Relaxed structures from a DFT study of the coincidence interface of B20 CoSi(001) with O-terminated α-quartz SiO2(0001)

They can include metastable forms and reference structures, such as a clean host or a free molecule. Learned potentials proposed many of the starting structures, and made any amorphous part.

A slab (Co68O84Si103), relaxed in r2SCAN with the first 21 atoms held:
255
Lattice="8.7644 0 0 -4.3822 17.5288 0 0 0 31.2705" pbc="T T F"
Si 1.695 1.97 24.104
Si 6.077 4.474 24.104
Si 1.695 6.979 24.104
Si 6.077 9.483 24.104
Si 1.695 11.987 24.104
Si -2.687 14.491 24.104
Si 1.695 16.995 24.104
O 1.939 0.484 24.743
O 6.322 2.988 24.743
O 1.939 5.492 24.743
O 6.322 7.996 24.743
O 1.939 10.5 24.743
O -2.443 13.004 24.743
O 1.939 15.508 24.743
O 5.561 0.484 25.271
O 1.179 2.988 25.271
O 5.561 5.492 25.271
O 1.179 7.996 25.271
O 5.561 10.5 25.271
O 1.179 13.004 25.271
O -3.204 15.508 25.271
Co 3.833 1.269 6.01
Co 8.221 1.262 6.02
Si 0.264 3.453 5.958
Si 4.643 3.459 5.953
Co -0.543 5.664 6.01
Co 3.832 5.672 6.001
Si 0.264 7.854 5.969
Si 4.638 7.858 5.974
Co -0.551 10.048 6.026
Co 3.827 10.053 6.031
Si 0.258 12.224 5.964
Si 4.638 12.23 6.001
Co -0.55 14.421 6.01
Co 3.836 14.423 6.046
Si -4.119 16.592 5.994
Si 0.264 16.607 5.966
Si 1.649 1.335 6.591
Si 6.03 1.328 6.574
Si 1.65 5.733 6.579
Si 6.03 5.729 6.564
Si 1.641 10.115 6.584
Si 6.025 10.112 6.595
Si -2.736 14.479 6.62
Si 1.647 14.488 6.58
Co 2.491 3.492 6.794
Co 6.876 3.488 6.784
Co -1.892 7.885 6.799
Co 2.484 7.89 6.823
Co -1.894 12.266 6.814
Co 2.486 12.255 6.836
Co -1.896 16.635 6.824
Co 2.496 16.628 6.825
Co 0.365 0.013 8.108
Co 4.749 0.012 8.098
Si -0.52 2.171 8.095
Si 3.854 2.166 8.089
Co 0.363 4.405 8.075
Co 4.735 4.408 8.069
Si -0.516 6.574 8.093
Si 3.848 6.566 8.092
Co 0.372 8.794 8.101
Co 4.722 8.794 8.101
Si 3.841 10.94 8.138
Si -0.517 10.956 8.109
Co 0.388 13.166 8.082
Co 4.709 13.168 8.13
Si -0.522 15.324 8.076
Si 3.866 15.317 8.154
Co 5.992 2.223 8.938
Si 2.493 4.382 8.896
Si 6.874 4.384 8.873
Co 5.981 6.631 8.938
Si -1.891 8.769 8.903
Si -1.929 13.138 8.926
Si -1.893 17.508 8.94
Si 2.499 17.515 8.926
Co 1.611 2.235 8.964
Co 1.604 6.632 8.973
Si 2.491 8.782 8.952
Co 1.619 11.004 8.989
Co 5.974 10.98 8.954
Si 2.483 13.138 8.977
Co -2.773 15.371 9.032
Co 1.609 15.384 8.967
Co -0.523 14.409 10.123
Co 3.801 1.314 10.226
Co 8.206 1.312 10.242
Co -0.572 5.697 10.215
Co 3.779 5.713 10.228
Co -0.541 10.065 10.202
Si 4.676 3.54 10.271
Si 0.302 3.552 10.3
Si 4.664 7.946 10.324
Co 3.779 10.127 10.327
Si 4.675 12.317 10.349
Co 3.771 14.426 10.326
Si 0.343 7.967 10.382
Si 0.349 12.333 10.35
Si -4.058 16.674 10.363
Si 0.292 16.653 10.375
Si 6.056 5.74 11.031
Si 1.66 1.381 11.132
Si 6.062 1.357 11.064
Co 2.55 3.489 11.128
Co 6.932 3.51 11.101
Si 1.663 5.754 11.099
Co -1.823 7.892 11.125
Si 6.109 10.106 11.091
Co -1.826 12.245 11.063
Co 2.544 7.926 11.182
Si 1.641 10.171 11.248
Si 1.592 14.528 11.15
Co -1.842 16.724 11.184
Co 2.561 16.654 11.154
Si -2.409 14.511 11.384
Co 2.481 12.332 11.491
Co 4.725 4.455 12.329
Co 4.757 0.117 12.394
Co 0.286 4.457 12.386
Co 4.663 8.848 12.44
Co 0.028 11.382 12.411
Co 4.934 13.164 12.403
Co -0.367 15.245 12.425
Co 0.325 0.055 12.463
Si -0.484 2.192 12.561
Si -0.51 6.61 12.604
Si 4.074 11.021 12.584
Si 3.969 15.239 12.555
Si 3.881 2.269 12.668
Si 3.839 6.587 12.657
Co 0.514 8.796 12.68
Co 6.02 6.66 13.15
Co 6.072 2.287 13.192
Si 2.557 4.503 13.174
Co 1.662 6.555 13.221
Si -1.925 8.719 13.247
Co -2.409 10.977 13.204
Si 0.979 13.228 13.227
Co 1.736 15.48 13.224
Si 6.89 0.114 13.332
Si 2.578 0.235 13.261
Si 6.823 4.54 13.27
Co -1.479 13.183 13.27
Co 1.661 2.387 13.398
Co -2.6 15.686 13.548
Si 2.613 8.553 13.758
Co 3.076 13.656 14.073
Si -0.368 10.238 14.169
Co -0.748 3.235 14.538
Si -0.825 14.749 14.53
Co 3.64 16.115 14.573
Si -2.729 12.291 14.956
Si 6.061 6.748 15.204
Si 6.046 2.211 15.27
Si 1.543 3.548 15.274
O 3.011 8.791 15.372
Si -2.842 16.68 15.397
O 4.495 12.724 15.463
O 2.96 14.636 15.716
O -0.117 10.304 15.755
O 0.271 4.446 15.878
O -0.131 15.054 15.95
O -4.24 17.32 15.987
O -1.411 6.434 16.072
O 7.371 1.861 16.172
O 4.765 2.193 16.224
O 4.879 7.134 16.185
O 2.727 3.886 16.321
O -1.962 12.096 16.389
O -1.787 16.977 16.585
Si 3.85 8.29 16.7
Si 3.797 13.618 16.71
Si -0.414 5.526 16.95
Si -0.807 11.117 17.003
Si 8.313 0.886 17.077
Si 3.921 3.205 17.185
Si -0.63 15.987 17.199
O 4.758 9.438 17.396
O 4.955 14.423 17.501
O 0.751 1.811 17.585
O 0.64 6.538 17.551
O 2.888 12.677 17.648
O 4.93 4.354 17.662
O 0.349 11.988 17.67
O 0.596 16.871 17.695
O 2.957 7.564 17.8
O 7.517 4.69 18.015
O -1.491 10.028 17.954
O 7.456 0.101 18.152
O 3.249 2.32 18.325
O -1.323 15.024 18.265
Si 5.875 9.516 18.616
Si 1.673 12.095 18.612
Si 1.728 6.99 18.677
Si 6.116 4.414 18.797
Si -2.771 14.489 18.789
Si 1.772 1.953 18.885
Si 1.728 17.029 18.86
O 6.136 8.054 19.232
O 1.996 10.641 19.226
O 6.265 2.949 19.413
O -2.577 13.013 19.352
O 2.05 15.579 19.432
O 1.853 0.5 19.515
O 2.096 5.645 19.476
O 1.184 8.167 19.612
O 5.414 10.562 19.736
O 1.228 3.156 19.779
O 5.731 5.555 19.828
O 1.343 13.127 19.78
O -3.335 15.552 19.842
O 5.568 0.512 19.959
Si 1.529 9.565 20.394
Si 5.876 7.035 20.493
Si -2.981 11.941 20.523
Si 5.819 1.965 20.639
Si 1.507 4.568 20.563
Si 1.534 14.523 20.574
Si -2.995 16.936 20.635
O 0.088 5.061 21.122
O 0.172 10.039 21.109
O 4.428 2.479 21.231
O 4.495 7.438 21.191
O 4.438 12.46 21.219
O 0.122 14.992 21.176
O 4.393 17.461 21.256
O 2.748 9.36 21.414
O -1.635 7.003 21.491
O -1.711 11.797 21.484
O -1.748 16.786 21.617
O 7.047 1.897 21.657
O 2.645 4.369 21.658
O 2.698 14.403 21.653
Si -0.605 6.007 22.281
Si 3.796 8.45 22.278
Si -0.571 10.928 22.275
Si -0.573 15.918 22.341
Si 8.162 0.955 22.377
Si 3.774 3.451 22.376
Si 3.804 13.447 22.358
O 0.597 1.893 22.878
O 4.937 4.399 22.918
O 0.564 6.901 22.907
O 4.945 9.392 22.893
O 0.564 11.892 22.895
O 4.983 14.401 22.882
O 0.578 16.9 22.89
O 7.388 5.068 23.322
O -1.327 10.006 23.348
O 3.022 7.565 23.361
O 3.074 12.534 23.443
O -1.286 14.994 23.431
O 7.452 0.046 23.474
O 3.079 2.51 23.456

A slab (Co68O84Si103), relaxed in r2SCAN with the first 21 atoms held:
255
Lattice="8.7644 0 0 -4.3822 17.5288 0 0 0 31.2705" pbc="T T F"
Si 1.695 1.97 24.104
Si 6.077 4.474 24.104
Si 1.695 6.979 24.104
Si 6.077 9.483 24.104
Si 1.695 11.987 24.104
Si -2.687 14.491 24.104
Si 1.695 16.995 24.104
O 1.939 0.484 24.743
O 6.322 2.988 24.743
O 1.939 5.492 24.743
O 6.322 7.996 24.743
O 1.939 10.5 24.743
O -2.443 13.004 24.743
O 1.939 15.508 24.743
O 5.561 0.484 25.271
O 1.179 2.988 25.271
O 5.561 5.492 25.271
O 1.179 7.996 25.271
O 5.561 10.5 25.271
O 1.179 13.004 25.271
O -3.204 15.508 25.271
Co 3.897 1.029 6.001
Co 8.284 1.021 6.008
Si 0.326 3.22 5.956
Si 4.707 3.225 5.951
Co -0.481 5.433 6.025
Co 3.894 5.441 6.015
Si 0.324 7.618 5.998
Si 4.699 7.624 6.001
Si 0.314 11.971 5.985
Si 4.694 11.977 6.022
Co -0.493 14.167 6.017
Si -4.061 16.341 5.986
Si 0.323 16.355 5.96
Co -0.496 9.802 6.056
Co 3.882 9.806 6.062
Co 3.893 14.168 6.051
Si 1.713 1.095 6.581
Si 6.094 1.089 6.566
Si 1.712 5.499 6.59
Si 6.093 5.497 6.575
Si 1.696 9.867 6.613
Si 6.08 9.864 6.625
Si -2.679 14.226 6.628
Si 1.704 14.235 6.588
Co 2.556 3.259 6.787
Co 6.94 3.254 6.783
Co -1.83 7.645 6.831
Co -1.839 12.014 6.837
Co -1.837 16.387 6.812
Co 2.555 16.381 6.814
Co 2.543 7.65 6.854
Co 2.541 12.003 6.858
Si -0.457 1.93 8.083
Si 3.918 1.927 8.077
Co 0.424 4.167 8.076
Co 4.805 4.172 8.067
Si -0.452 6.332 8.12
Si 3.914 6.329 8.112
Co 0.432 8.552 8.135
Co 4.779 8.551 8.136
Si -0.461 10.711 8.14
Co 0.442 12.919 8.099
Co 4.764 12.918 8.146
Si -0.465 15.078 8.076
Co -3.957 17.297 8.092
Co 0.429 17.297 8.084
Si 3.894 10.692 8.17
Si 3.921 15.069 8.151
Co 1.672 1.988 8.943
Co 6.058 1.988 8.925
Si 2.555 4.148 8.887
Si 6.943 4.148 8.882
Si -1.834 8.526 8.939
Si -1.875 12.888 8.946
Si -1.832 17.265 8.922
Si 2.561 17.274 8.91
Co 1.666 6.395 9.007
Co 6.046 6.393 8.963
Si 2.547 8.534 8.991
Co 6.027 10.732 8.991
Co 1.675 10.757 9.024
Si 2.536 12.888 8.991
Co -2.717 15.12 9.02
Co 1.668 15.139 8.964
Co -0.471 14.171 10.129
Co 3.871 1.074 10.209
Co 8.269 1.069 10.226
Co -0.501 5.451 10.246
Co 3.851 5.475 10.232
Co -0.483 9.82 10.235
Si 0.366 3.305 10.295
Si 4.754 3.305 10.262
Co 3.823 14.179 10.324
Si -3.998 16.432 10.344
Si 0.404 7.719 10.422
Si 4.72 7.7 10.368
Co 3.822 9.868 10.369
Si 0.401 12.091 10.376
Si 4.724 12.07 10.373
Si 0.353 16.411 10.354
Si 6.136 1.122 11.046
Si 1.727 1.13 11.107
Co 2.622 3.257 11.065
Co 7.006 3.274 11.113
Si 1.738 5.503 11.138
Si 6.124 5.504 11.051
Si 6.168 9.862 11.134
Co -1.773 12.006 11.091
Co 2.63 16.412 11.134
Co -1.788 16.465 11.145
Co -1.754 7.647 11.166
Si 1.644 14.292 11.154
Co 2.594 7.644 11.269
Si 1.688 9.917 11.297
Si -2.362 14.265 11.384
Co 2.53 12.091 11.516
Co 4.784 4.211 12.331
Co 0.389 4.185 12.411
Co 0.079 11.145 12.444
Co 4.978 12.936 12.421
Co -0.333 15.022 12.436
Co -4.008 17.339 12.446
Co 0.46 17.394 12.363
Co 4.715 8.606 12.487
Si 4.007 15.01 12.546
Si -0.416 1.962 12.635
Si 3.967 1.999 12.619
Si 4.129 10.786 12.609
Si 3.903 6.333 12.706
Si -0.421 6.357 12.66
Co 0.562 8.536 12.743
Co 1.758 2.036 13.231
Co 6.15 2.063 13.175
Si 2.629 4.12 13.157
Co 6.084 6.417 13.188
Co -2.369 10.756 13.244
Si 1.015 13.015 13.245
Co 1.777 15.273 13.208
Si -1.707 17.477 13.207
Si 6.872 4.31 13.276
Si -1.864 8.493 13.272
Co -1.43 12.965 13.301
Si 2.565 17.432 13.309
Co 1.758 6.256 13.41
Co -2.592 15.444 13.531
Si 2.593 8.297 13.867
Co 3.112 13.473 14.084
Si -0.323 10.022 14.21
Si -0.811 14.573 14.543
Co -0.65 3.157 14.586
Co 3.689 15.927 14.562
Si -2.712 12.114 14.976
Si 6.022 2.301 15.236
Si 1.661 5.12 15.243
Si 5.997 6.668 15.232
Si -2.883 16.616 15.313
O 2.986 8.823 15.408
O 4.523 12.579 15.491
O 2.974 14.49 15.702
O -0.079 10.138 15.795
O 0.217 4.584 15.912
O -0.108 14.986 15.93
O -4.269 17.325 15.895
O 4.693 2.646 16.047
O 4.745 7.086 16.106
O 7.254 1.854 16.223
O 2.796 4.509 16.221
O -1.543 6.539 16.245
O -1.939 11.942 16.407
O -1.829 16.89 16.511
Si 3.831 8.286 16.716
Si 3.828 13.509 16.717
Si 8.246 0.833 17.03
Si -0.516 5.594 17.036
Si -0.763 10.991 17.019
Si 3.824 3.571 17.073
Si -0.65 15.941 17.145
O 4.808 9.384 17.394
O 4.967 14.355 17.484
O 0.637 1.761 17.595
O 0.62 6.566 17.57
O 0.385 11.901 17.65
O 0.538 16.875 17.648
O 2.921 12.597 17.681
O 4.88 4.548 17.77
O 2.934 7.593 17.836
O 3.067 2.561 18.044
O -1.433 9.927 18.008
O 7.487 4.703 18.098
O 3.038 17.508 18.078
O -1.306 14.97 18.226
Si 5.901 9.467 18.638
Si 1.685 12.034 18.622
Si 1.717 6.995 18.71
Si 1.729 2.017 18.789
Si -2.766 14.494 18.771
Si 1.682 16.979 18.812
Si 6.078 4.426 18.873
O 2.006 10.586 19.247
O 6.11 8.002 19.268
O 6.191 2.916 19.371
O -2.589 13.047 19.404
O 1.971 15.519 19.377
O 1.995 0.599 19.473
O 2.092 5.631 19.465
O 1.164 8.137 19.675
O 5.44 10.557 19.717
O -3.307 15.652 19.734
O 1.185 3.166 19.757
O 1.323 13.068 19.781
O 5.57 0.472 19.928
O 5.766 5.505 19.99
Si 1.52 9.545 20.431
Si -2.983 11.931 20.532
Si 5.804 1.926 20.612
Si 1.494 4.557 20.558
Si 5.873 7.022 20.562
Si 1.517 14.477 20.555
Si -2.926 17.015 20.554
O 0.087 5.079 21.125
O 0.162 10.035 21.125
O 0.079 0.004 21.188
O 4.421 2.44 21.227
O 4.481 7.429 21.231
O 4.428 12.414 21.234
O 0.124 14.946 21.195
O -1.628 7.046 21.546
O 2.735 9.354 21.455
O -1.718 11.788 21.497
O 7.049 1.886 21.612
O 2.646 4.342 21.636
O 2.718 14.386 21.599
O -1.712 16.784 21.56
Si 8.172 0.955 22.342
Si -0.6 6.017 22.294
Si 3.794 8.454 22.309
Si -0.574 10.929 22.289
Si 3.805 13.438 22.346
Si -0.569 15.912 22.327
Si 3.778 3.431 22.364
O 0.58 1.901 22.892
O 4.941 4.379 22.911
O 0.582 6.907 22.901
O 4.95 9.404 22.892
O 0.562 11.896 22.897
O 4.985 14.387 22.876
O 0.575 16.892 22.89
O 7.391 5.072 23.328
O 7.444 0.021 23.412
O 3.038 7.571 23.401
O -1.32 10.006 23.366
O 3.065 12.548 23.443
O -1.299 15.012 23.425
O 3.077 2.504 23.453

A periodic cell (Co81O84Si116), relaxed in r2SCAN with the first 53 atoms held:
281
Lattice="8.7644 0 0 -4.3822 17.5288 0 0.4487 0.4788 22.386" pbc="T T T"
Si -2.731 11.636 0.279
Si 4.961 2.106 0.644
Si 5.24 7.024 0.781
Si 0.875 2.585 1.041
Co 1.742 8.999 0.968
Si 0.798 11.449 0.995
Co 6.08 4.742 1.143
Co 1.71 4.808 1.143
Si -3.545 15.672 1.094
Si 0.904 15.664 1.102
Co 1.72 0.313 1.201
Si 0.775 6.864 1.174
Co 6.117 9.206 1.311
Co 1.696 13.531 1.318
Co 6.09 0.322 1.362
Co -2.66 13.545 1.389
Si -0.496 4.602 1.836
Si 8.269 0.207 1.868
Si 3.843 4.599 1.945
Si -0.508 8.976 1.909
Si 3.875 9.056 1.944
Si 3.877 13.313 1.917
Si 3.868 0.141 2.03
Co 3.057 2.437 1.972
Co -1.408 6.84 2.035
Co 3.075 6.915 2.035
Co -1.292 11.284 1.955
Si -0.504 13.457 2.028
Co 7.423 2.461 2.105
Co 2.893 11.208 2.124
Co -1.381 15.606 2.177
Co 3.031 15.618 2.151
Si 5.923 9.866 20.828
Si 1.779 1.91 20.878
Si 1.935 6.838 20.881
Si 1.665 12.05 20.879
Si -2.712 14.77 20.892
Si 1.408 17.558 20.923
Si 5.902 5.007 20.95
O 5.599 11.293 21.549
O 2.257 5.487 21.644
O 2.32 0.68 21.74
O 5.605 1.396 21.805
O 0.958 2.953 21.828
O -2.026 13.551 21.774
O 1.158 16.252 21.84
O 5.63 6.295 21.925
O 5.339 15.816 21.885
O 1.503 8 22.015
O 6.083 8.739 21.99
O 1.635 10.843 22.027
O 1.351 13.187 22.004
O 6.093 3.86 22.132
Si 6.036 3.793 3.243
Co 0.836 1.567 3.275
Co 5.191 1.59 3.326
Si 1.707 3.799 3.279
Co 0.838 5.943 3.299
Co 5.183 5.953 3.274
Si 1.688 8.2 3.282
Si 6.04 8.173 3.318
Co 0.756 10.286 3.285
Co 5.197 10.339 3.381
Si -2.734 12.513 3.367
Si 1.661 12.566 3.383
Co 0.806 14.725 3.43
Co 5.153 14.71 3.373
Si -2.722 16.945 3.373
Si 1.688 16.942 3.402
Si 3.052 1.589 4.148
Si -1.331 5.95 4.114
Si 3.065 5.976 4.13
Si -1.355 10.356 4.135
Si 7.443 1.591 4.159
Co -0.406 3.726 4.186
Co 3.934 3.715 4.193
Co -0.443 8.097 4.208
Co 3.939 8.117 4.226
Si 3.044 10.355 4.175
Si -1.35 14.735 4.234
Si 3.042 14.733 4.224
Co -0.459 12.481 4.263
Co 3.913 12.48 4.277
Co -0.449 16.876 4.289
Co 3.944 16.887 4.266
Co 6.13 4.626 5.447
Co 1.739 0.277 5.527
Co 6.134 0.265 5.536
Si 0.874 2.401 5.542
Si 5.26 2.401 5.531
Co 1.757 4.634 5.463
Si 0.882 6.778 5.515
Si 5.255 6.764 5.508
Co 1.733 9.031 5.477
Co 6.102 9.023 5.488
Co -2.658 13.41 5.535
Si 0.856 11.163 5.555
Si 5.244 11.172 5.582
Co 1.732 13.401 5.561
Si -3.535 15.563 5.602
Si 0.868 15.565 5.622
Si -0.497 4.594 6.316
Si 3.89 4.579 6.325
Si -0.529 8.98 6.332
Si 3.86 0.218 6.429
Si 8.247 0.212 6.416
Co 3.017 2.43 6.424
Co 7.4 2.456 6.396
Co -1.375 6.817 6.354
Co 3.018 6.827 6.387
Si 3.869 8.975 6.36
Co -1.379 11.224 6.439
Co 2.969 11.222 6.444
Si -0.508 13.37 6.399
Si 3.866 13.355 6.414
Co -1.389 15.64 6.452
Co 2.996 15.617 6.469
Co 5.21 5.903 7.649
Co 0.775 1.539 7.694
Co 5.206 1.521 7.66
Si 1.699 3.74 7.709
Co 0.84 5.902 7.652
Si 1.7 8.124 7.726
Si 6.064 8.142 7.687
Co 0.816 10.239 7.657
Co 5.166 10.283 7.704
Co 0.824 14.689 7.728
Co 5.154 14.711 7.739
Si 6.097 3.726 7.76
Si -2.725 12.539 7.787
Si -2.718 16.929 7.814
Si 1.65 12.485 7.944
Si 1.677 16.956 7.883
Co 3.952 3.74 8.507
Co -0.409 3.772 8.541
Si 3.059 5.945 8.516
Si 7.475 5.988 8.507
Co -0.443 8.086 8.522
Si 2.997 10.287 8.524
Si -1.367 14.676 8.456
Si 2.962 14.66 8.541
Si 7.403 1.536 8.587
Co 3.91 8.068 8.632
Si -1.239 10.421 8.624
Co 3.908 12.474 8.603
Co -0.538 12.589 8.623
Si 3.161 1.598 8.66
Co 3.892 16.903 8.692
Co -0.45 16.859 8.777
Co 1.693 0.376 9.822
Co 1.726 4.65 9.845
Co 6.188 4.715 9.789
Co 6.149 9.048 9.761
Si 5.321 6.794 9.913
Co -2.743 13.371 9.927
Si 0.845 6.801 10.006
Co 1.775 8.912 9.976
Co 0.688 11.102 10.038
Si 5.246 11.117 10.037
Co 1.697 15.963 9.992
Si 0.801 2.448 10.101
Co 5.481 0.835 10.178
Co 1.91 13.333 10.183
Si -2.655 15.697 10.312
Co 3.975 15.018 10.416
Co 7.221 2.666 10.457
Si 4.055 4.673 10.51
Co -0.479 14.755 10.467
Si -0.49 9.115 10.575
Co 2.939 11.078 10.565
Co 3.095 2.521 10.692
Co -1.303 6.99 10.716
Si 4.027 9.032 10.732
Si -0.479 4.729 10.753
Co 3.001 6.68 10.805
Si 3.171 17.504 10.8
Si -0.839 12.559 10.97
Si -0.851 17.675 11.064
Si 4.067 12.932 11.162
Si 1.69 14.752 11.856
Si 5.692 2.112 11.971
Si 1.923 5.105 11.998
Si 1.591 10.009 11.996
O 4.046 8.069 12.162
O 3.816 17.678 12.322
O 0.232 4.951 12.473
O -1.199 12.159 12.544
O 0.175 14.999 12.547
O 4.261 2.719 12.586
O 7.147 6.796 12.573
O -1.111 17.205 12.65
O 0.136 9.943 12.806
O 4.29 12.764 12.792
O 2.547 14.711 13.252
O 6.526 1.87 13.377
O 2.547 4.509 13.376
O 2.499 9.733 13.352
Si -0.673 5.971 13.52
Si -0.552 11.164 13.644
Si -0.463 16.072 13.614
Si 7.877 0.998 13.675
Si 3.618 8.612 13.658
Si 3.655 3.462 13.915
Si 3.659 13.737 13.915
O 0.355 1.931 14.148
O 0.465 6.83 14.274
O 4.86 9.288 14.395
O 0.538 12.014 14.478
O 4.801 14.67 14.526
O 0.643 16.804 14.515
O 7.359 4.982 14.562
O 3.011 7.418 14.559
O -1.577 10.442 14.631
O -1.45 15.249 14.582
O 4.796 4.267 14.685
O 2.915 2.354 14.806
O 3.148 17.528 14.897
O 3 12.825 15.063
Si 1.426 2.041 15.372
Si 1.637 7.068 15.354
Si 6.035 9.659 15.425
Si 6.143 4.558 15.531
Si -2.665 14.65 15.464
Si 1.778 17.08 15.627
Si 1.625 12.239 15.654
O -2.391 13.151 16.032
O 1.474 0.619 16.106
O 6.565 8.297 16.122
O 1.862 5.74 16.226
O 6.547 3.214 16.317
O 1.216 8.3 16.305
O 1.977 10.834 16.348
O 1.06 3.224 16.409
O 2.093 15.716 16.421
O 5.649 0.729 16.615
O 5.836 5.77 16.551
O 5.514 10.676 16.566
O 1.04 13.297 16.733
O -2.962 15.574 16.74
Si 1.436 4.557 17.244
Si 6.113 7.205 17.235
Si 1.484 9.587 17.234
Si 5.885 12.121 17.195
Si -3.013 17.078 17.303
Si 6.014 2.113 17.38
Si 1.479 14.669 17.486
O 4.734 7.692 17.922
O 4.533 12.628 17.912
O 0.101 9.993 17.961
O 4.707 2.693 18.119
O 0.106 4.961 18.066
O 0.168 15.327 18.144
O 4.356 17.235 18.104
O 2.698 4.367 18.229
O -1.705 17.267 18.224
O 7.286 7.058 18.339
O 2.631 9.269 18.314
O -1.675 11.947 18.274
O 7.203 1.855 18.434
O 2.617 14.342 18.587
Si 3.823 8.452 19.015
Si -0.634 10.958 19.02
Si 3.786 3.57 19.117
Si -0.532 5.999 19.128
Si 3.782 13.366 19.134
Si -0.67 16.363 19.068
Si 8.17 0.79 19.174
O 0.703 1.546 19.72
O 0.345 17.437 19.718
O 4.732 9.517 19.822
O 0.461 11.842 19.824
O 4.744 4.627 19.915
O 0.654 6.787 19.872
O 4.902 14.189 19.932
O 3.207 7.39 20.045
O -1.436 10.005 20.053
O 3.053 12.266 20.094
O -1.504 15.438 20.086
O 3.049 2.628 20.168
O 7.299 5.19 20.18
O 2.913 17.575 20.313
